Relaxed surfaces of CaSn2Cu2 (P4/nmm)

Miller indices refer to the conventional cell with roughly a = 4.4 Å, c = 10.5 Å. A slab's termination, or an adsorbate's site, needn't be the most stable one. Unless it was free, the lattice is the bulk crystal's, which may come from another functional.

A (100) slab (6 Ca, 12 Cu and 12 Sn atoms), relaxed in r2SCAN with the first 10 atoms held:
30
Lattice="4.4015 0 0 0 10.8273 0 0 0 26.0238" pbc="T T F"
Sn 1.1 0 11.912
Ca 3.301 2.862 11.912
Cu 1.1 5.414 11.912
Sn 3.301 6.797 11.912
Cu 3.301 9.329 11.912
Sn 3.301 0 14.112
Cu 1.1 1.498 14.112
Sn 1.1 4.03 14.112
Cu 3.301 5.414 14.112
Ca 1.1 7.965 14.112
Sn 3.301 6.702 7.273
Sn 1.1 10.785 7.299
Cu 3.301 9.266 7.525
Ca 3.301 2.76 7.757
Cu 1.1 5.54 7.846
Cu 1.1 1.406 9.622
Cu 3.301 5.429 9.592
Sn 3.301 10.771 9.612
Ca 1.1 8.015 9.656
Sn 1.1 3.963 9.814
Sn 3.301 6.864 16.21
Sn 1.1 0.056 16.412
Ca 3.301 2.812 16.367
Cu 1.1 5.399 16.432
Cu 3.301 9.422 16.402
Cu 3.301 5.287 18.178
Ca 1.1 8.067 18.267
Cu 1.1 1.562 18.498
Sn 3.301 0.042 18.724
Sn 1.1 4.126 18.751

A (112) slab (8 Ca, 16 Cu and 16 Sn atoms), relaxed in r2SCAN with the first 20 atoms held:
40
Lattice="6.2247 0 0 0 12.4891 0 0 0 24.4335" pbc="T T F"
Sn 3.112 3.566 10.208
Cu 3.112 9.91 10.265
Ca 0 4.578 10.79
Cu 1.556 1.591 10.868
Cu 4.669 1.591 10.868
Sn 1.556 7.835 10.868
Sn 4.669 7.835 10.868
Ca 0 11.093 10.945
Cu 3.112 5.761 11.47
Sn 3.112 12.105 11.527
Sn 0 2.015 12.906
Cu 0 8.359 12.963
Ca 3.112 3.027 13.488
Cu 1.556 0.04 13.566
Cu 4.669 0.04 13.566
Sn 1.556 6.284 13.566
Sn 4.669 6.284 13.566
Ca 3.112 9.541 13.643
Cu 0 4.21 14.168
Sn 0 10.553 14.225
Sn 0 5.121 7.37
Cu 0 11.188 7.891
Sn 1.654 9.245 8.047
Sn 4.571 9.245 8.047
Ca 3.112 6.108 8.253
Ca 3.112 12.487 8.403
Cu 1.293 3.21 8.46
Cu 4.931 3.21 8.46
Cu 0 7.269 8.737
Sn 0 1.027 8.775
Sn 3.112 0.603 15.659
Cu 3.112 6.851 15.697
Ca 0 1.632 16.031
Cu 1.819 10.909 15.973
Cu 4.406 10.909 15.973
Ca 0 8.011 16.181
Sn 1.459 4.875 16.387
Sn 4.766 4.875 16.387
Cu 3.112 2.932 16.542
Sn 3.112 8.998 17.064

A (111) slab (16 Ca, 32 Cu and 32 Sn atoms), relaxed in r2SCAN:
80
Lattice="11.6878 0 0 -3.3152 11.9999 0 0 0 26.9849" pbc="T T F"
Cu 1.635 8.852 7.909
Cu 0.976 11.218 7.912
Cu 0 0.044 8.327
Sn 0.752 6.579 8.343
Sn 2.391 0.75 8.353
Cu 10.028 5.937 8.357
Ca 0.415 3.346 8.548
Ca -1.312 9.305 8.47
Sn 9.456 1.124 8.946
Sn 8.599 3.897 8.931
Sn 7.776 7.056 8.916
Sn 7.065 9.915 8.925
Sn 3.948 4.313 9.462
Sn 2.622 10.402 9.584
Ca 6.12 1.723 9.811
Ca 4.502 7.663 9.81
Cu 6.388 4.999 9.99
Cu 4.989 11.053 10.08
Cu 2.922 2.183 10.436
Cu 1.985 5.638 10.41
Cu 0.351 11.606 10.445
Cu 1.287 8.209 10.451
Cu 10.247 2.867 10.977
Cu 8.562 8.787 10.974
Ca 0.567 0.15 11.313
Ca -1.107 6.157 11.314
Sn -0.71 9.49 11.624
Sn 0.988 3.512 11.687
Sn 7.986 3.85 11.922
Sn 7.148 6.779 11.918
Sn 8.894 0.84 11.973
Sn 6.382 9.843 11.978
Sn 4.297 1.206 12.394
Sn 2.661 7.159 12.387
Ca 2.835 10.463 12.748
Ca 4.502 4.469 12.76
Cu 6.668 1.835 13.01
Cu 5.011 7.843 13.059
Cu 0.496 8.069 13.434
Cu -0.409 11.317 13.448
Cu 2.151 2.08 13.537
Cu 1.246 5.328 13.551
Cu 8.419 5.554 13.926
Cu 6.762 11.562 13.975
Ca 10.595 2.934 14.237
Ca 8.928 8.928 14.225
Sn 0.76 0.191 14.591
Sn -0.919 6.238 14.598
Sn 7.852 0.557 15.012
Sn 7.049 3.554 15.007
Sn 6.282 6.618 15.067
Sn 5.444 9.548 15.063
Sn 0.755 9.885 15.298
Sn 2.452 3.907 15.361
Ca 4.49 1.248 15.672
Ca 2.849 7.24 15.671
Cu 4.868 4.61 16.011
Cu 3.184 10.53 16.007
Cu 1.392 1.791 16.54
Cu 0.456 5.188 16.534
Cu -1.18 11.214 16.548
Cu -0.243 7.759 16.574
Cu 8.441 2.344 16.905
Cu 7.042 8.398 16.994
Ca 8.928 5.734 17.175
Ca 7.311 11.674 17.174
Sn 10.808 2.995 17.4
Sn -2.206 9.084 17.523
Sn 7.289 0.273 18.039
Sn 6.365 3.482 18.06
Sn 5.654 6.341 18.069
Sn 4.832 9.5 18.054
Ca 1.327 10.051 18.437
Ca 3.054 4.092 18.515
Sn 2.667 0.647 18.632
Sn 0.991 6.818 18.641
Cu 3.402 7.461 18.628
Cu 5.058 1.353 18.658
Cu 0.766 2.179 19.073
Cu 0.107 4.545 19.076

A (102) slab (8 Ca, 16 Cu and 16 Sn atoms), relaxed in r2SCAN with the first 12 atoms held:
40
Lattice="4.4015 0 0 0 13.9544 0 0 0 28.498" pbc="T T F"
Sn 3.301 12.222 12.522
Sn 1.1 1.803 12.561
Sn 1.1 6.318 13.395
Cu 1.1 13.296 13.395
Ca 1.1 9.928 13.493
Cu 1.1 3.768 14.158
Cu 3.301 7.481 14.34
Ca 3.301 1.321 15.005
Sn 3.301 4.93 15.103
Cu 3.301 11.907 15.103
Sn 3.301 9.445 15.937
Sn 1.1 12.981 15.976
Sn 3.301 10.15 7.907
Cu 3.301 12.627 8.245
Ca 3.301 6.961 8.547
Cu 3.301 3.516 8.873
Sn 1.1 4.767 9.032
Sn 3.301 1.012 9.191
Sn 1.1 9.281 9.745
Cu 1.1 2.3 9.878
Ca 1.1 12.707 10.216
Cu 1.1 6.755 10.723
Cu 3.301 10.368 10.746
Ca 3.301 4.216 11.685
Cu 3.301 0.733 11.806
Sn 3.301 7.888 11.764
Sn 1.1 3.361 16.734
Cu 1.1 10.516 16.692
Ca 1.1 7.032 16.813
Cu 1.1 0.88 17.752
Cu 3.301 4.494 17.775
Ca 3.301 12.496 18.282
Cu 3.301 8.949 18.62
Sn 3.301 1.968 18.753
Sn 1.1 10.237 19.307
Sn 3.301 6.482 19.466
Cu 1.1 7.733 19.625
Ca 1.1 4.288 19.951
Cu 1.1 12.576 20.253
Sn 1.1 1.099 20.591

A (103) slab (8 Ca, 16 Cu and 16 Sn atoms), relaxed in r2SCAN with the first 20 atoms held:
40
Lattice="4.4015 0 0 0 17.0761 0 0 0 24.788" pbc="T T F"
Cu 3.301 2.582 10.301
Sn 1.1 11.12 10.301
Cu 1.1 8.468 10.538
Sn 3.301 0.002 10.626
Ca 3.301 5.901 10.878
Ca 1.1 14.637 11.119
Sn 1.1 3.459 11.371
Cu 3.301 12.07 11.459
Cu 1.1 0.88 11.696
Sn 3.301 9.418 11.696
Sn 1.1 7.716 13.092
Cu 3.301 16.254 13.092
Cu 1.1 5.064 13.329
Sn 3.301 13.675 13.417
Ca 3.301 2.498 13.669
Ca 1.1 11.233 13.91
Sn 1.1 0.056 14.162
Cu 3.301 8.666 14.25
Sn 3.301 6.014 14.487
Cu 1.1 14.552 14.487
Sn 1.1 14.765 7.388
Sn 3.301 3.362 7.858
Cu 1.1 12.174 7.927
Cu 3.301 5.887 7.977
Sn 1.1 7.074 8.35
Ca 3.301 9.413 8.383
Ca 1.1 0.985 8.486
Cu 3.301 15.596 8.591
Cu 1.1 4.482 8.792
Sn 3.301 13.034 8.858
Sn 1.1 4.1 15.93
Cu 3.301 12.652 15.996
Cu 1.1 1.538 16.197
Ca 3.301 16.149 16.302
Ca 1.1 7.721 16.405
Sn 3.301 10.06 16.438
Cu 1.1 11.247 16.811
Cu 3.301 4.96 16.861
Sn 1.1 13.772 16.93
Sn 3.301 2.369 17.399

A (104) slab (10 Ca, 20 Cu and 20 Sn atoms), relaxed in r2SCAN with the first 16 atoms held:
50
Lattice="4.4015 0 0 0 20.669 0 0 0 26.6978" pbc="T T F"
Ca 1.1 6.234 11.224
Ca 3.301 14.531 12.112
Cu 1.1 17.12 12.121
Cu 1.1 9.445 12.245
Sn 1.1 19.78 12.245
Sn 1.1 12.045 12.271
Sn 3.301 4.971 13.372
Cu 3.301 7.57 13.398
Sn 3.301 17.905 13.398
Ca 1.1 2.485 13.53
Cu 3.301 20.564 13.521
Ca 3.301 10.782 14.418
Cu 1.1 13.371 14.427
Cu 1.1 5.696 14.55
Sn 1.1 8.295 14.576
Sn 1.1 16.03 14.55
Sn 1.1 7.028 7.519
Cu 1.1 4.44 7.581
Sn 3.301 5.005 8.694
Cu 3.301 7.587 8.788
Ca 1.1 9.995 9.135
Sn 3.301 12.394 9.091
Cu 3.301 14.931 9.268
Sn 1.1 2.913 9.689
Sn 1.1 16.1 9.731
Cu 1.1 13.514 9.872
Cu 1.1 0.343 10.014
Ca 3.301 18.365 10.108
Sn 3.301 1.158 11.085
Cu 3.301 3.792 11.089
Sn 3.301 8.613 11.068
Cu 3.301 11.113 11.375
Sn 3.301 14.156 15.625
Ca 1.1 19.28 15.715
Sn 3.301 1.184 15.802
Cu 3.301 3.899 15.755
Cu 3.301 16.854 15.863
Cu 1.1 2.474 16.48
Ca 3.301 7.178 16.616
Cu 1.1 9.557 16.76
Sn 1.1 12.116 16.896
Sn 1.1 4.945 17.099
Ca 1.1 15.487 17.815
Cu 3.301 12.863 17.886
Cu 3.301 20.262 18.013
Sn 3.301 10.218 18.091
Sn 3.301 17.709 18.314
Sn 1.1 0.818 18.589
Ca 3.301 3.143 18.593
Cu 1.1 18.941 18.596

A (101) slab (6 Ca, 12 Cu and 12 Sn atoms), relaxed in r2SCAN with the first 10 atoms held:
30
Lattice="4.4015 0 0 0 11.6878 0 0 0 26.2917" pbc="T T F"
Ca 3.301 4.478 11.587
Ca 1.1 10.61 11.705
Cu 3.301 1.286 12.665
Sn 1.1 7.129 12.665
Sn 1.1 2.567 13.187
Cu 3.301 8.517 13.23
Cu 1.1 4.913 14.14
Sn 3.301 10.863 14.183
Cu 1.1 0.457 14.704
Sn 3.301 6.301 14.704
Ca 3.301 6.343 7.928
Ca 1.1 0.609 8.013
Sn 1.1 8.87 8.324
Sn 1.1 4.223 8.811
Cu 3.301 2.958 8.93
Cu 3.301 10.14 9.011
Cu 1.1 6.609 10.016
Sn 3.301 0.741 10.178
Cu 1.1 2.206 10.551
Sn 3.301 8.061 10.609
Ca 3.301 2.788 15.611
Ca 1.1 8.813 15.683
Cu 3.301 11.117 16.841
Sn 1.1 5.408 16.852
Sn 1.1 0.857 17.242
Cu 3.301 6.674 17.316
Cu 1.1 3.2 18.116
Cu 1.1 10.232 18.217
Sn 3.301 8.965 18.349
Sn 3.301 4.417 18.853

A (113) slab (10 Ca, 20 Cu and 20 Sn atoms), relaxed in r2SCAN with the first 18 atoms held:
50
Lattice="6.2247 0 0 3.1124 14.2973 0 0 0 26.3141" pbc="T T F"
Cu 1.556 0.035 11.246
Cu 4.669 0.035 11.246
Sn 6.225 12.268 11.52
Ca 6.225 2.983 11.733
Cu 3.112 8.318 12.224
Sn 1.556 6.167 12.424
Sn 4.669 6.167 12.424
Cu 3.112 4.016 12.624
Ca 6.225 9.351 13.115
Sn 6.225 0.066 13.328
Cu 4.669 12.299 13.603
Cu 7.781 12.299 13.603
Sn 3.112 10.235 13.877
Ca 3.112 0.95 14.09
Cu 6.225 6.285 14.581
Sn 1.556 4.134 14.781
Sn 4.669 4.134 14.781
Cu 6.225 1.984 14.981
Sn 4.754 10.58 7.604
Sn 7.695 10.575 7.605
Cu 3.109 12.553 7.953
Cu 3.114 8.642 8.051
Sn 6.225 4.021 8.442
Ca 6.223 13.532 8.54
Cu 1.85 2.331 8.864
Cu 4.373 2.332 8.861
Sn 6.224 0.493 9.124
Ca 3.112 5.093 9.491
Cu 6.223 10.328 9.891
Sn 4.711 8.179 9.998
Sn 7.741 8.185 9.997
Cu 6.226 5.94 10.217
Ca 3.112 11.408 10.812
Sn 3.113 2.061 11.05
Ca 3.113 7.269 15.323
Sn 6.225 12.236 15.699
Cu 4.443 10.267 16.11
Cu 8.008 10.269 16.111
Sn 6.226 8.287 16.233
Ca 3.113 13.286 16.416
Cu 3.111 0.102 17.026
Cu 3.111 4.182 16.992
Sn 1.473 2.089 17.274
Sn 4.749 2.091 17.271
Ca 6.226 5.328 17.626
Cu 1.892 8.349 17.925
Cu 4.334 8.35 17.923
Sn 3.113 10.633 18.392
Sn 3.115 6.192 18.551
Ca 6.225 10.83 18.56

A (001) slab (2 Ca, 4 Cu and 4 Sn atoms), relaxed in r2SCAN with the first 3 atoms held:
10
Lattice="4.4015 0 0 0 4.4015 0 0 0 24.4831" pbc="T T F"
Sn 3.301 3.301 11.445
Ca 1.1 1.1 12.612
Cu 3.301 3.301 13.977
Ca 3.301 3.301 7.917
Sn 1.1 1.1 8.572
Cu 3.301 1.1 10.065
Cu 1.1 3.301 10.065
Sn 3.301 1.1 15.498
Sn 1.1 3.301 15.498
Cu 1.1 1.1 16.808

A (110) slab (8 Ca, 16 Cu and 16 Sn atoms), relaxed in r2SCAN:
40
Lattice="6.2247 0 0 0 10.8273 0 0 0 27.4694" pbc="T T F"
Sn 0 4.051 7.373
Ca 3.112 2.903 7.816
Cu 0 1.617 7.922
Sn 1.679 0.004 8.99
Sn 4.546 0.004 8.99
Cu 1.256 5.125 9.326
Cu 4.969 5.125 9.326
Sn 0 7.045 10.47
Cu 0 9.522 10.516
Ca 3.112 8.028 10.65
Cu 3.112 1.599 10.741
Ca 0 2.765 10.785
Sn 3.112 4.168 10.769
Cu 1.325 5.514 12.088
Cu 4.9 5.514 12.088
Sn 1.552 0.062 12.165
Sn 4.672 0.062 12.165
Sn 3.112 6.706 13.615
Cu 3.112 9.307 13.643
Ca 0 8.008 13.693
Cu 0 1.52 13.826
Ca 3.112 2.819 13.776
Sn 0 4.121 13.854
Sn 1.56 10.766 15.305
Sn 4.665 10.766 15.305
Cu 1.788 5.314 15.382
Cu 4.437 5.314 15.382
Sn 0 6.659 16.701
Ca 3.112 8.062 16.685
Cu 0 9.228 16.728
Ca 0 2.799 16.82
Cu 3.112 1.305 16.953
Sn 3.112 3.783 17
Cu 1.857 5.702 18.143
Cu 4.368 5.702 18.143
Sn 1.434 10.823 18.479
Sn 4.791 10.823 18.479
Cu 3.112 9.21 19.548
Ca 0 7.924 19.654
Sn 3.112 6.777 20.097

A (201) slab (10 Ca, 20 Cu and 20 Sn atoms), relaxed in r2SCAN with the first 18 atoms held:
50
Lattice="4.4015 0 0 0 22.0974 0 0 0 25.8033" pbc="T T F"
Cu 3.301 11.421 11.043
Ca 1.1 1.709 11.315
Sn 3.301 13.902 11.548
Cu 3.301 4.209 11.823
Cu 1.1 15.258 11.823
Sn 1.1 5.565 12.099
Ca 3.301 17.758 12.331
Cu 1.1 8.046 12.603
Sn 3.301 9.514 12.902
Sn 1.1 20.563 12.902
Cu 3.301 22.031 13.2
Ca 1.1 12.32 13.472
Sn 3.301 2.415 13.704
Cu 1.1 3.771 13.98
Cu 3.301 14.82 13.98
Sn 1.1 16.176 14.256
Ca 3.301 6.271 14.488
Cu 1.1 18.657 14.76
Sn 1.1 6.703 7.745
Cu 3.301 5.433 8.126
Cu 1.1 9.177 8.329
Sn 3.301 10.565 8.393
Ca 3.301 18.895 8.392
Sn 1.1 21.534 8.458
Cu 3.301 0.747 8.994
Sn 3.301 3.258 9.394
Ca 1.1 13.108 9.352
Cu 1.1 4.787 9.553
Sn 1.1 16.989 9.715
Cu 3.301 15.804 9.906
Ca 3.301 7.38 10.26
Cu 1.1 19.522 10.419
Sn 1.1 10.026 10.739
Sn 3.301 21.012 10.775
Sn 1.1 9.066 15.029
Sn 3.301 20.052 15.064
Cu 3.301 10.555 15.384
Ca 1.1 0.6 15.544
Cu 1.1 14.273 15.897
Sn 3.301 13.089 16.089
Cu 3.301 3.193 16.25
Sn 1.1 4.722 16.409
Ca 3.301 16.97 16.451
Cu 1.1 7.233 16.81
Sn 3.301 8.543 17.345
Ca 1.1 11.183 17.412
Sn 1.1 19.513 17.41
Cu 3.301 20.9 17.475
Cu 1.1 2.547 17.677
Sn 3.301 1.277 18.058

A (211) slab (12 Ca, 24 Cu and 24 Sn atoms), relaxed in r2SCAN with the first 26 atoms held:
60
Lattice="9.8421 0 0 -3.9368 11.0048 0 0 0 27.3609" pbc="T T F"
Sn 7.382 5.285 11.383
Cu 0.492 10.675 11.404
Cu 7.382 2.794 11.836
Sn 0.492 8.184 11.857
Sn 2.461 1.32 12.104
Cu 5.413 6.823 12.104
Ca 0.492 4.313 12.561
Ca 3.445 9.509 12.616
Sn 5.413 1.496 13.073
Cu -1.476 6.999 13.073
Cu 0.492 0.022 13.341
Sn 3.445 5.637 13.32
Cu 3.445 3.146 13.773
Sn 6.397 8.536 13.793
Sn 8.366 1.672 14.041
Cu 1.476 7.175 14.041
Ca 6.397 4.665 14.497
Ca -0.492 9.861 14.553
Sn 1.476 1.848 15.009
Cu 4.429 7.351 15.009
Cu 6.397 0.374 15.277
Sn -0.492 5.989 15.257
Cu -0.492 3.499 15.71
Sn 2.461 8.888 15.73
Sn 4.429 2.025 15.978
Cu -2.461 7.527 15.978
Sn 5.528 3.757 7.811
Cu 3.101 3.251 8.393
Cu 3.77 5.642 8.656
Ca 8.459 3.514 8.966
Ca 1.495 8.826 9.007
Sn 3.237 0.741 9.124
Sn 1.349 5.052 9.112
Cu 6.081 5.883 9.317
Cu 4.086 10.347 9.739
Sn 4.485 7.854 9.801
Sn 6.185 1.182 9.862
Cu 1.419 2.555 10.007
Cu -0.407 6.367 10.341
Ca -2.501 9.174 10.789
Ca 4.385 3.864 10.945
Cu 2.471 6.583 11.013
Sn 9.355 1.118 11.061
Ca 2.451 4.963 16.345
Ca 5.525 10.386 16.352
Cu 0.409 7.801 16.773
Sn 7.368 2.259 16.918
Sn 5.325 6.243 17.126
Cu 2.519 0.644 17.164
Cu 5.373 3.822 17.61
Cu 3.918 8.327 17.755
Sn -1.361 9.197 17.906
Sn 0.579 2.428 18.092
Ca -1.621 5.269 18.163
Ca 1.667 10.633 18.275
Cu 6.306 8.147 18.411
Sn 3.567 2.372 18.901
Cu 8.351 1.159 19.041
Sn 4.963 9.826 19.675
Sn 6.404 2.723 19.812

A (101) slab (12 Ca, 24 Cu and 24 Sn atoms), relaxed in r2SCAN with the first 24 atoms held:
60
Lattice="8.8031 0 0 0 11.6878 0 0 0 27.3697" pbc="T T F"
Ca 3.301 4.478 11.587
Ca 7.703 4.478 11.587
Ca 1.1 10.61 11.705
Ca 5.502 10.61 11.705
Cu 3.301 1.286 12.665
Cu 7.703 1.286 12.665
Sn 1.1 7.129 12.665
Sn 5.502 7.129 12.665
Sn 1.1 2.567 13.187
Sn 5.502 2.567 13.187
Cu 3.301 8.517 13.23
Cu 7.703 8.517 13.23
Cu 1.1 4.913 14.14
Cu 5.502 4.913 14.14
Sn 3.301 10.863 14.183
Sn 7.703 10.863 14.183
Cu 1.1 0.457 14.704
Cu 5.502 0.457 14.704
Sn 3.301 6.301 14.704
Sn 7.703 6.301 14.704
Ca 3.301 2.82 15.665
Ca 7.703 2.82 15.665
Ca 1.1 8.952 15.782
Ca 5.502 8.952 15.782
Ca 3.287 6.364 7.899
Ca 5.522 0.592 8.049
Sn 5.469 8.852 8.394
Sn 1.113 8.967 8.532
Sn 5.534 4.266 8.836
Cu 3.249 3.122 8.902
Sn 0.994 4.375 8.909
Cu 7.683 2.981 9.066
Cu 7.627 10.08 9.201
Cu 3.359 10.239 9.183
Cu 5.432 6.588 10.013
Sn 3.21 0.9 10.134
Cu 1.16 6.659 10.056
Sn 7.806 0.717 10.159
Cu 1.042 2.305 10.498
Sn 7.685 7.859 10.485
Cu 5.572 2.208 10.56
Sn 3.307 8.1 10.621
Sn 1.094 5.33 16.749
Cu 7.632 11.222 16.81
Sn 5.52 5.571 16.885
Cu 3.36 11.125 16.872
Sn 1.192 0.842 17.236
Sn 5.398 1.025 17.211
Cu 3.242 6.771 17.314
Cu 7.773 6.842 17.356
Cu 1.043 3.191 18.187
Cu 5.577 3.35 18.169
Cu 5.521 10.449 18.304
Sn 3.407 9.055 18.461
Sn 7.67 9.164 18.534
Cu 1.153 10.308 18.468
Sn 3.288 4.463 18.838
Sn 7.735 4.578 18.976
Ca 7.683 1.15 19.321
Ca 1.115 7.066 19.47
